Relaxed structures: P63/mmc Zr(0001) on Pbcm PbO(100)

6 cells of Zr(0001) on 2 of PbO(100), with [1-100] along [010]; the film is strained by −1.8% and −2.7% in the plane and +1.6% along its normal. The learned potential PET-MAD placed the film on the substrate, for up to three pairs of terminations. DFT then relaxed up to 6 Å on each side of the interface, with the rest of the substrate held and the rest of the film rigid, and the same atoms of each slab alone.

The interface (O32Pb32Zr30), relaxed in r2SCAN+rVV10:
94
Lattice="0 5.5022 0 -9.448 0 0 0 0 48" pbc="T T F"
Pb -5.893 2.788 7.194
Pb -1.169 2.788 7.194
Pb -8.255 5.42 7.192
Pb -3.531 5.42 7.192
O -8.254 3.232 7.757
O -3.53 3.232 7.757
O -5.893 4.978 7.756
O -1.169 4.978 7.756
O -8.256 0.485 9.347
O -3.532 0.485 9.347
O -5.891 2.225 9.35
O -1.167 2.225 9.35
Pb -5.891 0.038 9.911
Pb -1.167 0.038 9.911
Pb -8.252 2.67 9.915
Pb -3.528 2.67 9.915
Pb -5.905 2.809 13.123
Pb -1.181 2.809 13.123
Pb -8.267 5.444 13.123
Pb -3.543 5.444 13.123
O -8.267 3.254 13.693
O -3.543 3.254 13.693
O -5.905 4.999 13.693
O -1.181 4.999 13.693
O -8.267 0.503 15.285
O -3.543 0.503 15.285
O -5.905 2.248 15.285
O -1.181 2.248 15.285
Pb -5.905 0.058 15.855
Pb -1.181 0.058 15.855
Pb -8.267 2.693 15.855
Pb -3.543 2.693 15.855
Pb -5.905 2.809 19.038
Pb -1.181 2.809 19.038
Pb -8.267 5.444 19.038
Pb -3.543 5.444 19.038
O -8.267 3.254 19.608
O -3.543 3.254 19.608
O -5.905 4.999 19.608
O -1.181 4.999 19.608
O -8.267 0.503 21.2
O -3.543 0.503 21.2
O -5.905 2.248 21.2
O -1.181 2.248 21.2
Pb -5.905 0.058 21.77
Pb -1.181 0.058 21.77
Pb -8.267 2.693 21.77
Pb -3.543 2.693 21.77
Pb -5.904 2.88 24.787
Pb -8.262 5.44 24.975
Pb -3.547 5.442 24.984
Pb -1.183 2.772 25.316
O -8.247 3.26 25.57
O -3.547 3.263 25.579
O -5.899 4.971 25.588
O -1.171 4.973 25.611
O -5.898 2.101 26.815
O -8.467 0.595 27.059
O -3.322 0.598 27.066
Pb -7.937 2.705 27.724
Pb -3.866 2.703 27.731
O -1.175 2.702 27.699
Pb -5.91 0.006 27.793
Pb -1.171 0.047 27.751
Zr -1.176 2.841 29.731
Zr -9.004 0.18 30.505
Zr -2.801 0.184 30.492
Zr -7.517 2.847 30.644
Zr -4.288 2.846 30.65
Zr -5.902 0.197 30.737
Zr -1.18 1.228 32.873
Zr -9.121 3.892 32.955
Zr -2.677 3.899 32.95
Zr -5.902 3.808 33.109
Zr -7.52 1.066 33.169
Zr -4.279 1.063 33.168
Zr -9.05 0.159 35.717
Zr -5.9 0.159 35.717
Zr -2.751 0.159 35.717
Zr -7.475 2.91 35.717
Zr -4.326 2.91 35.717
Zr -1.177 2.91 35.717
Zr -7.477 1.089 38.355
Zr -4.328 1.089 38.355
Zr -1.178 1.089 38.355
Zr -9.052 3.84 38.355
Zr -5.902 3.84 38.355
Zr -2.753 3.84 38.355
Zr -9.072 0.154 40.81
Zr -5.923 0.154 40.81
Zr -2.773 0.154 40.81
Zr -7.497 2.905 40.81
Zr -4.348 2.905 40.81
Zr -1.199 2.905 40.81

The strained slab of P63/mmc Zr(0001) alone (Zr30), relaxed in r2SCAN+rVV10:
30
Lattice="0 5.5022 0 -9.448 0 0 0 0 24" pbc="T T F"
Zr -9.038 0.268 6.903
Zr -5.889 0.269 6.903
Zr -2.741 0.268 6.903
Zr -7.471 3.021 6.903
Zr -4.319 3.019 6.905
Zr -1.169 3.022 6.905
Zr -7.474 1.199 9.348
Zr -4.324 1.197 9.348
Zr -1.176 1.198 9.349
Zr -9.051 3.95 9.35
Zr -5.903 3.949 9.35
Zr -2.753 3.95 9.351
Zr -9.042 0.246 12.003
Zr -5.893 0.246 12.003
Zr -2.744 0.246 12.003
Zr -7.468 2.997 12.003
Zr -4.318 2.997 12.003
Zr -1.169 2.997 12.003
Zr -7.469 1.176 14.641
Zr -4.32 1.176 14.641
Zr -1.171 1.176 14.641
Zr -9.044 3.927 14.641
Zr -5.895 3.927 14.641
Zr -2.745 3.927 14.641
Zr -9.064 0.24 17.096
Zr -5.915 0.24 17.096
Zr -2.766 0.24 17.096
Zr -7.49 2.992 17.096
Zr -4.34 2.992 17.096
Zr -1.191 2.992 17.096
